Relaxed structures from a DFT study of a vacancy of Al at the 180° domain wall on (10-10) in wurtzite AlN

They can include metastable forms and reference structures, such as a clean host or a free molecule. Learned potentials proposed many of the starting structures, and made any amorphous part.

The defect with the wall at one place (Al107N108, charge -3), relaxed in r2SCAN+rVV10:
215
Lattice="9.9454 0 0 0 9.3111 0 -0.0006 1.5534 24.2525" pbc="T T T"
N 2.725 2.243 0.949
Al 4.643 2.243 0.934
N 7.695 2.243 0.949
Al 9.614 2.243 0.939
Al 4.645 5.346 0.939
Al 9.612 5.346 0.948
N 2.725 8.45 0.949
Al 4.643 8.45 0.935
N 7.695 8.449 0.95
Al 9.614 8.45 0.94
N 2.727 5.346 0.953
N 7.693 5.346 0.951
N 0.252 0.691 1.823
Al 2.139 0.691 1.794
N 5.224 0.691 1.819
Al 7.112 0.691 1.793
N 0.252 3.793 1.826
Al 2.14 3.794 1.795
N 5.224 3.793 1.822
Al 7.112 3.794 1.795
N 0.252 6.899 1.827
Al 2.14 6.899 1.795
N 5.224 6.899 1.822
Al 7.112 6.899 1.796
N 2.73 0.692 3.604
Al 4.626 0.691 3.604
N 7.701 0.691 3.605
Al 9.598 0.691 3.606
N 2.73 3.794 3.606
Al 4.626 3.794 3.606
N 7.702 3.794 3.607
Al 9.598 3.793 3.608
N 2.73 6.899 3.606
Al 4.626 6.899 3.606
N 7.702 6.899 3.607
Al 9.598 6.899 3.609
N 0.243 2.242 4.501
Al 2.139 2.242 4.49
N 5.215 2.242 4.5
Al 7.112 2.242 4.491
N 0.243 5.346 4.499
Al 2.139 5.346 4.489
N 5.216 5.346 4.498
Al 7.112 5.346 4.49
N 0.243 8.452 4.499
Al 2.139 8.451 4.489
N 5.216 8.451 4.498
Al 7.112 8.451 4.49
N 2.738 2.243 6.283
Al 4.626 2.243 6.301
N 7.71 2.243 6.284
Al 9.598 2.243 6.302
N 2.739 5.345 6.281
Al 4.627 5.346 6.3
N 7.71 5.346 6.284
Al 9.598 5.345 6.299
N 2.739 8.452 6.281
Al 4.627 8.451 6.3
N 7.71 8.451 6.283
Al 9.598 8.452 6.299
N 0.239 6.899 7.144
N 0.237 0.691 7.154
Al 2.155 0.691 7.159
N 5.209 0.691 7.156
Al 7.128 0.692 7.162
N 0.237 3.795 7.154
Al 2.155 3.794 7.159
N 5.209 3.794 7.156
Al 7.128 3.794 7.162
Al 2.158 6.899 7.152
N 5.209 6.899 7.152
Al 7.128 6.899 7.159
Al 0.335 0.692 9.049
N 2.256 0.691 9.023
Al 5.309 0.692 9.05
N 7.228 0.693 9.026
Al 0.335 3.794 9.049
N 2.257 3.795 9.022
Al 5.309 3.794 9.05
N 7.228 3.794 9.026
Al 0.337 6.899 9.033
N 2.258 6.899 9.015
Al 5.31 6.899 9.045
N 7.227 6.899 9.022
Al 2.831 2.243 9.911
N 4.721 2.243 9.896
Al 7.809 2.243 9.917
N 9.694 2.243 9.891
Al 2.836 5.348 9.903
N 4.722 5.348 9.892
Al 7.808 5.347 9.909
N 9.694 5.354 9.877
Al 2.836 8.449 9.903
N 4.722 8.449 9.892
N 9.694 8.443 9.878
Al 7.808 8.45 9.909
Al 0.331 2.243 11.73
N 2.231 2.243 11.681
Al 5.315 2.243 11.721
N 7.209 2.243 11.69
Al 5.316 5.346 11.714
N 7.207 5.347 11.681
Al 0.344 5.355 11.7
N 2.24 5.354 11.673
Al 0.344 8.442 11.7
N 2.24 8.443 11.673
Al 5.316 8.451 11.714
N 7.207 8.45 11.681
N 9.696 3.824 12.536
N 9.696 9.973 12.536
Al 2.809 3.797 12.603
N 4.708 3.8 12.566
Al 7.809 3.794 12.62
Al 2.819 6.899 12.602
N 4.718 6.899 12.579
Al 7.793 6.899 12.602
N 9.691 6.899 12.569
Al 2.809 10.001 12.603
N 4.708 9.997 12.566
Al 7.809 10.004 12.62
Al 0.311 3.769 14.409
N 2.22 3.805 14.36
Al 5.296 3.794 14.391
N 7.171 3.816 14.368
Al 0.323 6.899 14.4
N 2.223 6.899 14.368
Al 5.298 6.899 14.402
N 7.192 6.899 14.368
Al 0.311 10.029 14.409
N 2.22 9.992 14.36
Al 5.296 10.003 14.391
N 7.171 9.982 14.368
N 9.594 2.243 15.036
N 4.709 2.243 15.216
Al 2.777 2.243 15.304
Al 7.813 2.243 15.303
Al 2.795 5.338 15.289
Al 7.785 5.341 15.288
N 4.694 5.35 15.271
N 9.677 5.353 15.258
N 4.694 8.448 15.271
N 9.677 8.445 15.258
Al 2.795 8.46 15.289
Al 7.785 8.457 15.288
N 2.51 2.244 17.068
Al 5.176 2.244 17.071
N 7.119 2.244 17.066
Al 0.305 5.3 17.088
Al 5.295 5.348 17.079
N 2.219 5.353 17.065
N 7.174 5.358 17.057
N 2.219 8.445 17.065
N 7.174 8.44 17.057
Al 0.305 8.498 17.088
Al 5.295 8.45 17.079
Al 2.778 3.774 17.948
Al 7.82 3.773 17.946
Al 7.815 6.899 17.941
N 9.7 6.899 17.945
Al 2.778 10.024 17.948
Al 7.82 10.025 17.946
N 4.711 3.839 17.997
Al 2.791 6.899 17.951
N 4.694 6.899 17.973
N 4.711 9.959 17.997
N 9.607 3.95 18.069
N 9.607 9.848 18.068
Al 0.311 3.79 19.715
Al 0.312 6.899 19.733
Al 5.305 6.899 19.745
Al 0.311 10.008 19.715
N 2.224 3.8 19.782
Al 5.3 3.8 19.752
N 7.178 3.791 19.788
N 2.222 6.899 19.767
N 7.206 6.899 19.759
N 2.224 9.999 19.782
Al 5.3 9.999 19.752
N 7.178 10.008 19.788
Al 2.809 2.244 20.625
Al 7.8 2.244 20.628
Al 2.813 5.346 20.632
Al 7.817 5.338 20.618
Al 2.813 8.452 20.632
Al 7.817 8.461 20.618
N 4.704 2.244 20.67
N 9.687 2.244 20.686
N 4.712 5.357 20.675
N 9.7 5.361 20.703
N 4.712 8.442 20.675
N 9.7 8.438 20.703
Al 0.344 2.244 22.438
Al 5.319 2.244 22.434
Al 5.323 5.35 22.439
Al 5.323 8.449 22.439
N 2.233 2.244 22.463
N 7.204 2.244 22.465
Al 0.349 5.353 22.451
N 2.238 5.351 22.466
N 7.208 5.35 22.456
Al 0.349 8.447 22.451
N 2.238 8.449 22.466
N 7.208 8.449 22.456
Al 2.822 3.795 23.298
N 4.742 3.796 23.329
Al 7.798 3.797 23.296
N 9.717 3.796 23.339
Al 2.826 6.9 23.304
N 4.745 6.899 23.335
Al 7.802 6.9 23.297
Al 2.822 10.004 23.299
N 4.742 10.003 23.329
Al 7.798 10.002 23.297
N 9.717 10.003 23.34
N 9.72 6.9 23.354

The defect with the wall at one place (Al107N108, charge -3), relaxed in r2SCAN+rVV10:
215
Lattice="9.9454 0 0 0 9.3111 0 -0.0006 1.5534 24.2525" pbc="T T T"
N 2.714 2.242 0.931
N 7.682 2.242 0.924
Al 9.603 2.242 0.943
N 2.713 5.347 0.936
N 7.684 5.346 0.932
N 2.713 8.448 0.935
N 7.684 8.449 0.932
Al 4.631 2.242 0.954
Al 4.631 5.346 0.959
Al 9.605 5.347 0.958
Al 4.631 8.448 0.959
Al 9.605 8.448 0.958
N 0.246 0.697 1.787
Al 2.132 0.69 1.819
N 5.218 0.692 1.801
Al 7.104 0.692 1.812
N 0.246 3.787 1.787
Al 2.132 3.794 1.819
N 5.218 3.792 1.801
Al 7.104 3.792 1.812
N 0.246 6.897 1.8
Al 2.132 6.897 1.826
N 5.22 6.897 1.806
Al 7.109 6.897 1.821
N 2.733 0.691 3.59
Al 4.624 0.69 3.623
N 7.701 0.697 3.582
Al 9.596 0.699 3.609
N 2.733 3.793 3.59
Al 4.624 3.795 3.623
N 7.701 3.787 3.582
Al 9.596 3.785 3.609
N 2.731 6.898 3.6
Al 4.626 6.898 3.631
N 7.709 6.898 3.59
Al 9.61 6.898 3.639
N 0.244 5.317 4.445
N 0.244 8.478 4.445
N 0.25 2.242 4.478
Al 2.147 2.242 4.512
N 5.223 2.242 4.488
Al 7.121 2.242 4.512
Al 2.132 5.347 4.53
N 5.232 5.341 4.475
Al 7.131 5.344 4.512
Al 2.132 8.448 4.53
N 5.232 8.455 4.475
Al 7.131 8.451 4.512
N 2.748 2.242 6.278
Al 4.642 2.242 6.311
N 7.717 2.242 6.278
Al 9.617 2.242 6.309
N 2.769 5.325 6.278
Al 4.644 5.347 6.301
N 7.72 5.336 6.269
Al 9.629 5.373 6.318
Al 4.644 8.449 6.301
Al 9.629 8.423 6.319
N 2.769 8.471 6.278
N 7.72 8.46 6.269
N 0.346 6.898 6.946
N 5.231 6.898 7.125
N 0.263 0.696 7.167
Al 2.155 0.684 7.197
N 5.246 0.693 7.18
Al 7.145 0.681 7.198
N 0.263 3.788 7.167
Al 2.155 3.8 7.197
N 5.246 3.791 7.18
Al 7.145 3.803 7.198
Al 2.127 6.898 7.213
Al 7.162 6.898 7.213
Al 9.635 0.644 8.997
N 2.766 0.702 8.966
Al 4.644 0.691 8.988
N 7.721 0.696 8.974
N 2.766 3.783 8.966
Al 4.644 3.793 8.988
N 7.721 3.789 8.974
Al 9.635 3.841 8.997
N 2.821 6.898 8.975
Al 4.765 6.898 8.98
N 7.426 6.898 8.977
Al 2.124 2.242 9.85
N 0.24 2.243 9.854
N 5.245 2.242 9.883
Al 7.148 2.242 9.86
N 5.228 5.302 9.907
Al 2.12 5.369 9.855
Al 7.161 5.367 9.858
Al 2.12 8.427 9.855
Al 7.161 8.429 9.858
N 5.228 8.494 9.907
N 0.333 5.191 9.978
N 0.333 8.605 9.978
Al 9.627 2.243 11.642
Al 9.629 5.351 11.624
Al 9.629 8.445 11.624
N 2.733 2.243 11.668
Al 4.635 2.243 11.655
N 7.717 2.243 11.676
Al 4.64 5.342 11.661
N 7.715 5.342 11.692
N 2.762 5.351 11.697
N 2.762 8.445 11.697
Al 4.64 8.454 11.661
N 7.715 8.454 11.692
Al 2.122 3.804 12.527
Al 7.126 3.796 12.542
Al 2.14 6.898 12.537
Al 7.13 6.898 12.534
Al 2.122 9.992 12.527
Al 7.126 10.001 12.542
N 0.239 3.781 12.613
N 5.228 3.785 12.584
N 0.252 6.898 12.595
N 5.235 6.898 12.579
N 0.239 10.016 12.613
N 5.228 10.011 12.584
Al 4.617 3.792 14.348
Al 4.621 6.898 14.344
Al 9.595 6.898 14.347
Al 4.617 10.004 14.348
N 2.731 3.792 14.365
N 7.702 3.792 14.376
Al 9.591 3.79 14.36
N 2.735 6.898 14.374
N 7.707 6.898 14.372
N 2.731 10.004 14.365
N 7.702 10.005 14.376
Al 9.591 10.007 14.36
Al 2.137 2.243 15.206
N 5.194 2.243 15.245
Al 7.113 2.243 15.213
N 0.222 5.346 15.249
Al 2.141 5.345 15.206
N 5.198 5.346 15.238
Al 7.118 5.347 15.208
Al 7.118 8.45 15.207
N 0.222 8.45 15.248
Al 2.142 8.452 15.205
N 5.198 8.451 15.238
N 0.219 2.243 15.263
Al 0.328 2.243 17.11
N 2.246 2.243 17.113
Al 5.295 2.243 17.101
N 7.213 2.243 17.114
Al 0.326 5.347 17.101
N 2.245 5.346 17.111
Al 5.297 5.346 17.096
N 7.215 5.347 17.111
Al 0.326 8.45 17.101
N 2.245 8.451 17.111
Al 5.297 8.45 17.096
N 7.215 8.45 17.11
Al 2.828 3.795 17.957
N 4.715 3.796 17.984
Al 7.8 3.795 17.957
N 9.688 3.796 17.988
Al 2.828 6.899 17.955
N 4.716 6.899 17.981
Al 7.8 6.899 17.955
N 9.688 6.899 17.985
Al 2.828 10.002 17.957
N 4.715 10.001 17.984
Al 7.8 10.002 17.957
N 9.688 10.001 17.988
Al 0.341 3.796 19.77
N 2.238 3.795 19.769
Al 5.314 3.795 19.768
N 7.21 3.795 19.768
Al 0.342 6.899 19.768
N 2.239 6.899 19.767
Al 5.314 6.899 19.766
N 7.21 6.899 19.766
Al 0.342 10.001 19.77
N 2.238 10.002 19.768
Al 5.314 10.001 19.768
N 7.21 10.001 19.767
Al 2.828 2.243 20.652
N 4.724 2.243 20.66
Al 7.801 2.242 20.65
N 9.697 2.242 20.66
Al 2.828 5.348 20.652
N 4.724 5.348 20.66
Al 7.801 5.348 20.65
N 9.697 5.348 20.66
N 4.724 8.45 20.661
N 9.697 8.45 20.662
Al 2.828 8.45 20.653
Al 7.801 8.45 20.652
N 2.23 2.243 22.445
N 7.201 2.242 22.442
N 2.23 5.348 22.445
N 7.201 5.349 22.442
N 2.23 8.45 22.446
N 7.202 8.45 22.445
Al 0.341 2.242 22.461
Al 5.313 2.242 22.462
Al 0.342 5.349 22.461
Al 5.313 5.348 22.462
Al 0.342 8.45 22.464
Al 5.314 8.45 22.463
Al 2.812 3.795 23.32
N 4.731 3.795 23.314
Al 7.782 3.795 23.314
N 9.7 3.795 23.306
Al 2.812 6.899 23.324
N 4.731 6.899 23.318
Al 7.785 6.899 23.321
N 9.703 6.899 23.316
Al 2.811 10.002 23.324
N 4.731 10.002 23.318
Al 7.785 10.002 23.321
N 9.703 10.002 23.316

The defect with the wall at one place (Al107N108, charge -3), relaxed in r2SCAN+rVV10:
215
Lattice="9.9454 0 0 0 9.3111 0 -0.0006 1.5534 24.2525" pbc="T T T"
N 2.715 2.241 0.935
Al 4.635 2.241 0.948
N 7.687 2.241 0.936
Al 9.607 2.24 0.949
N 2.715 5.347 0.935
Al 4.635 5.347 0.948
N 7.687 5.347 0.936
Al 9.607 5.348 0.949
N 2.716 8.449 0.936
Al 4.635 8.449 0.95
N 7.687 8.449 0.937
Al 9.607 8.449 0.952
N 0.245 0.689 1.809
Al 2.133 0.69 1.809
N 5.218 0.69 1.808
Al 7.106 0.69 1.811
N 0.246 3.794 1.799
Al 2.133 3.794 1.804
N 5.218 3.794 1.804
Al 7.105 3.794 1.806
N 0.245 6.898 1.809
Al 2.133 6.898 1.809
N 5.218 6.898 1.809
Al 7.106 6.898 1.811
N 2.725 0.689 3.593
Al 4.622 0.689 3.62
N 7.698 0.69 3.596
Al 9.595 0.687 3.623
N 2.727 3.794 3.587
Al 4.621 3.794 3.613
N 7.696 3.794 3.59
Al 9.592 3.794 3.606
N 2.725 6.899 3.594
Al 4.622 6.899 3.62
N 7.698 6.898 3.596
Al 9.595 6.901 3.624
N 0.24 2.249 4.471
Al 2.135 2.244 4.498
N 5.215 2.244 4.481
Al 7.11 2.242 4.503
N 0.24 5.339 4.471
Al 2.135 5.344 4.499
N 5.215 5.344 4.481
Al 7.11 5.346 4.503
N 0.235 8.45 4.492
Al 2.128 8.45 4.507
N 5.217 8.45 4.485
Al 7.115 8.45 4.513
Al 4.625 2.245 6.305
N 7.708 2.244 6.274
Al 9.599 2.247 6.298
N 2.743 2.251 6.266
N 2.743 5.338 6.266
Al 4.625 5.343 6.305
N 7.708 5.344 6.274
Al 9.599 5.342 6.298
N 2.74 8.45 6.272
Al 4.622 8.45 6.311
N 7.709 8.45 6.287
Al 9.601 8.45 6.351
N 0.26 0.718 7.106
N 5.205 0.696 7.132
N 0.236 3.794 7.137
N 5.21 3.794 7.147
N 0.26 6.87 7.106
N 5.205 6.893 7.132
Al 2.151 0.697 7.162
Al 7.127 0.692 7.184
Al 2.15 3.794 7.165
Al 7.128 3.794 7.172
Al 2.151 6.891 7.162
Al 7.127 6.896 7.184
N 2.252 0.7 9.008
Al 5.287 0.693 9.046
N 7.178 0.713 9.031
N 2.245 3.795 9.019
N 7.215 3.794 9.025
N 2.252 6.889 9.008
Al 5.287 6.896 9.046
N 7.178 6.876 9.031
Al 0.32 0.666 9.055
Al 0.323 3.795 9.053
Al 5.299 3.795 9.056
Al 0.32 6.923 9.055
N 9.587 8.45 9.625
N 4.711 8.45 9.843
Al 2.809 2.235 9.909
N 4.696 2.249 9.899
Al 7.799 2.235 9.909
N 9.682 2.246 9.882
N 4.696 5.341 9.899
N 9.682 5.343 9.882
Al 2.809 5.354 9.909
Al 7.799 5.354 9.909
Al 2.798 8.45 9.923
Al 7.817 8.45 9.917
Al 0.314 2.196 11.716
N 2.225 2.249 11.689
Al 5.305 2.244 11.709
N 7.18 2.254 11.683
N 2.225 5.341 11.689
Al 5.305 5.346 11.709
N 7.18 5.335 11.683
Al 0.314 5.393 11.716
N 2.517 8.45 11.689
Al 5.184 8.45 11.701
N 7.124 8.45 11.689
Al 2.794 3.795 12.576
N 4.698 3.795 12.598
Al 7.817 3.795 12.566
N 9.703 3.795 12.567
Al 2.78 6.92 12.571
N 4.715 6.854 12.621
Al 7.822 6.921 12.569
Al 2.78 9.98 12.571
N 4.715 10.046 12.622
Al 7.822 9.979 12.569
N 9.611 0.843 12.688
N 9.611 6.746 12.688
Al 0.311 6.905 14.336
Al 0.311 9.996 14.336
Al 0.313 3.795 14.356
N 2.221 3.795 14.392
Al 5.305 3.795 14.37
N 7.205 3.795 14.384
N 2.223 6.894 14.406
Al 5.3 6.894 14.375
N 7.177 6.904 14.411
N 2.223 10.007 14.406
Al 5.3 10.007 14.375
N 7.177 9.997 14.411
Al 7.811 2.233 15.248
Al 7.811 5.357 15.248
Al 2.807 2.241 15.262
N 4.708 2.252 15.299
N 9.696 2.256 15.325
Al 2.807 5.348 15.262
N 4.708 5.338 15.299
N 9.696 5.333 15.325
Al 2.803 8.45 15.255
N 4.701 8.45 15.294
Al 7.794 8.45 15.257
N 9.684 8.45 15.309
Al 0.338 2.248 17.069
N 2.238 2.246 17.094
Al 5.312 2.245 17.057
N 7.207 2.245 17.083
Al 0.338 5.342 17.069
N 2.238 5.344 17.094
Al 5.312 5.345 17.057
N 7.207 5.345 17.083
Al 0.334 8.45 17.056
N 2.233 8.45 17.091
Al 5.309 8.45 17.052
N 7.204 8.45 17.091
Al 7.8 10.004 17.95
Al 2.829 3.795 17.959
N 4.726 3.795 17.985
Al 7.803 3.795 17.951
N 9.698 3.795 18.003
Al 2.826 6.899 17.953
N 4.724 6.898 17.98
Al 7.8 6.897 17.95
N 9.697 6.898 17.99
Al 2.826 10.002 17.953
N 4.723 10.003 17.979
N 9.697 10.003 17.989
Al 0.343 3.795 19.764
N 2.243 3.795 19.776
Al 5.317 3.795 19.755
N 7.214 3.795 19.771
Al 0.342 6.899 19.756
N 2.242 6.899 19.772
Al 5.316 6.899 19.751
N 7.213 6.898 19.77
Al 0.342 10.002 19.756
N 2.242 10.003 19.772
Al 5.316 10.003 19.75
N 7.213 10.004 19.77
Al 2.834 2.242 20.645
Al 7.807 2.243 20.643
Al 2.834 5.348 20.646
Al 7.807 5.347 20.644
Al 2.834 8.451 20.644
Al 7.806 8.451 20.642
N 4.729 2.242 20.665
N 9.702 2.241 20.671
N 4.729 5.348 20.665
N 9.702 5.348 20.672
N 4.729 8.451 20.663
N 9.701 8.451 20.668
N 7.208 2.243 22.449
N 7.208 5.347 22.449
N 2.235 8.451 22.449
N 7.207 8.451 22.448
Al 0.347 2.242 22.457
N 2.235 2.243 22.45
Al 5.32 2.243 22.453
Al 0.347 5.348 22.457
N 2.235 5.348 22.451
Al 5.32 5.348 22.453
Al 0.346 8.451 22.455
Al 5.32 8.451 22.452
Al 2.818 3.795 23.312
N 4.738 3.795 23.321
Al 7.791 3.795 23.312
N 9.71 3.795 23.323
Al 2.818 6.9 23.312
N 4.738 6.9 23.321
Al 7.791 6.9 23.312
N 9.71 6.9 23.323
Al 2.818 10.002 23.313
N 4.738 10.002 23.322
Al 7.791 10.002 23.313
N 9.71 10.002 23.325

The defect with the wall at one place (Al107N108, charge -3), relaxed in r2SCAN+rVV10:
215
Lattice="9.9454 0 0 0 9.3111 0 -0.0006 1.5534 24.2525" pbc="T T T"
N 2.707 2.241 0.935
Al 4.626 2.241 0.95
N 7.678 2.241 0.935
Al 9.599 2.24 0.948
N 2.707 5.346 0.935
Al 4.626 5.346 0.95
N 7.678 5.346 0.935
Al 9.599 5.347 0.948
N 2.707 8.449 0.935
N 7.678 8.449 0.935
Al 4.627 8.449 0.951
Al 9.599 8.449 0.95
N 0.234 0.69 1.809
Al 2.123 0.69 1.809
N 5.207 0.69 1.811
Al 7.096 0.69 1.81
N 0.235 3.794 1.801
Al 2.123 3.794 1.806
N 5.207 3.794 1.808
Al 7.095 3.794 1.806
N 0.234 6.898 1.809
Al 2.123 6.898 1.809
N 5.207 6.898 1.811
Al 7.096 6.898 1.81
N 2.71 0.689 3.594
Al 4.604 0.689 3.621
N 7.682 0.69 3.595
Al 9.579 0.689 3.619
N 2.71 3.794 3.591
Al 4.604 3.794 3.617
N 7.68 3.794 3.591
Al 9.576 3.794 3.606
N 2.71 6.898 3.594
Al 4.604 6.899 3.621
N 7.682 6.898 3.595
Al 9.579 6.899 3.619
N 0.222 2.248 4.473
Al 2.12 2.242 4.508
N 5.195 2.243 4.486
Al 7.092 2.242 4.507
N 0.222 5.34 4.473
Al 2.12 5.346 4.508
N 5.195 5.344 4.487
Al 7.092 5.346 4.507
N 0.222 8.45 4.485
Al 2.119 8.45 4.513
N 5.196 8.45 4.49
Al 7.096 8.449 4.514
N 2.71 2.242 6.276
Al 4.604 2.241 6.308
N 7.677 2.245 6.276
Al 9.577 2.249 6.293
N 2.71 5.346 6.276
Al 4.604 5.347 6.308
N 7.677 5.343 6.277
Al 9.577 5.34 6.293
N 2.708 8.45 6.282
Al 4.606 8.45 6.314
N 7.683 8.45 6.284
Al 9.586 8.45 6.321
N 0.217 0.715 7.134
N 0.217 6.873 7.134
Al 2.103 0.685 7.211
N 5.201 0.695 7.166
Al 7.097 0.688 7.209
N 0.224 3.794 7.162
Al 2.118 3.794 7.192
N 5.195 3.794 7.175
Al 7.09 3.794 7.195
Al 2.103 6.903 7.211
N 5.201 6.893 7.166
Al 7.097 6.9 7.209
N 2.723 0.7 8.96
Al 4.594 0.683 8.997
N 7.694 0.694 8.971
Al 9.595 0.668 9.006
N 2.721 3.794 8.961
Al 4.605 3.794 9.005
N 7.691 3.794 8.961
Al 9.584 3.794 8.996
N 2.723 6.889 8.96
Al 4.594 6.905 8.997
N 7.694 6.894 8.972
Al 9.596 6.921 9.006
N 0.267 8.45 9.666
N 0.221 2.25 9.824
Al 2.129 2.233 9.844
N 5.194 2.242 9.841
N 0.221 5.339 9.824
N 5.194 5.347 9.841
Al 2.129 5.355 9.844
N 5.221 8.45 9.787
Al 7.119 2.237 9.856
Al 7.119 5.351 9.856
Al 2.056 8.45 9.93
Al 7.119 8.45 9.908
N 2.79 8.45 11.601
Al 0.307 2.198 11.735
N 2.245 2.247 11.704
Al 5.312 2.244 11.74
N 7.209 2.251 11.714
N 2.245 5.342 11.704
Al 5.312 5.345 11.74
N 7.209 5.338 11.714
Al 0.307 5.391 11.735
Al 5.016 8.45 11.691
N 7.091 8.45 11.756
Al 2.816 3.795 12.562
N 4.708 3.795 12.599
Al 7.834 3.795 12.562
N 9.709 3.795 12.569
N 4.721 6.83 12.645
Al 2.817 6.903 12.558
Al 7.843 6.936 12.557
Al 2.817 9.997 12.558
Al 7.843 9.964 12.557
N 4.721 10.07 12.645
N 9.64 0.815 12.675
N 9.64 6.774 12.675
Al 0.325 6.908 14.333
Al 0.325 9.993 14.333
Al 0.332 3.795 14.357
N 2.239 3.795 14.384
Al 5.32 3.795 14.375
N 7.219 3.795 14.385
N 2.237 6.901 14.39
Al 5.329 6.894 14.38
N 7.204 6.901 14.414
N 2.237 9.999 14.389
Al 5.329 10.006 14.38
N 7.204 9.999 14.414
Al 7.825 2.235 15.248
Al 7.825 5.355 15.248
Al 2.821 8.45 15.249
Al 2.822 2.238 15.252
N 4.723 2.251 15.301
N 9.713 2.255 15.318
N 4.723 5.338 15.301
N 9.713 5.334 15.319
Al 2.822 5.352 15.252
N 4.719 8.45 15.293
Al 7.81 8.45 15.257
N 9.7 8.45 15.308
Al 0.35 2.247 17.065
N 2.249 2.244 17.086
Al 5.324 2.245 17.059
N 7.219 2.246 17.083
Al 0.35 5.343 17.065
N 2.249 5.346 17.086
Al 5.324 5.344 17.059
N 7.219 5.344 17.084
Al 0.347 8.45 17.055
N 2.246 8.45 17.085
Al 5.321 8.45 17.054
N 7.216 8.45 17.092
Al 7.81 6.897 17.949
Al 2.836 10.002 17.95
Al 7.81 10.004 17.949
Al 2.838 3.795 17.953
N 4.734 3.795 17.985
Al 7.813 3.795 17.951
N 9.708 3.795 17.998
Al 2.836 6.899 17.95
N 4.733 6.898 17.979
N 9.707 6.898 17.987
N 4.733 10.003 17.979
N 9.707 10.003 17.987
Al 0.349 3.795 19.761
N 2.248 3.795 19.771
Al 5.322 3.795 19.755
N 7.219 3.795 19.77
Al 0.347 6.899 19.755
N 2.247 6.898 19.769
Al 5.321 6.899 19.751
N 7.219 6.898 19.769
Al 0.347 10.002 19.754
N 2.247 10.002 19.768
Al 5.321 10.002 19.751
N 7.219 10.003 19.769
Al 2.837 2.243 20.643
Al 7.81 2.243 20.643
Al 2.837 5.347 20.643
Al 7.81 5.347 20.643
Al 2.837 8.451 20.642
Al 7.809 8.451 20.641
N 4.732 2.242 20.665
N 9.705 2.242 20.669
N 4.732 5.348 20.665
N 9.705 5.348 20.669
N 4.732 8.45 20.663
N 9.705 8.451 20.666
N 2.234 2.243 22.448
N 7.206 2.243 22.448
N 2.234 5.347 22.448
N 7.206 5.347 22.448
N 2.234 8.451 22.447
N 7.206 8.451 22.446
Al 0.346 2.242 22.456
Al 5.318 2.243 22.454
Al 0.345 5.348 22.456
Al 5.318 5.347 22.454
Al 0.345 8.451 22.454
Al 5.318 8.451 22.452
Al 2.815 3.795 23.312
N 4.735 3.795 23.322
Al 7.787 3.795 23.311
N 9.707 3.795 23.322
Al 2.815 6.899 23.312
N 4.734 6.899 23.322
Al 7.787 6.899 23.311
N 9.706 6.9 23.322
Al 2.815 10.002 23.312
N 4.735 10.002 23.323
Al 7.787 10.002 23.312
N 9.707 10.002 23.324
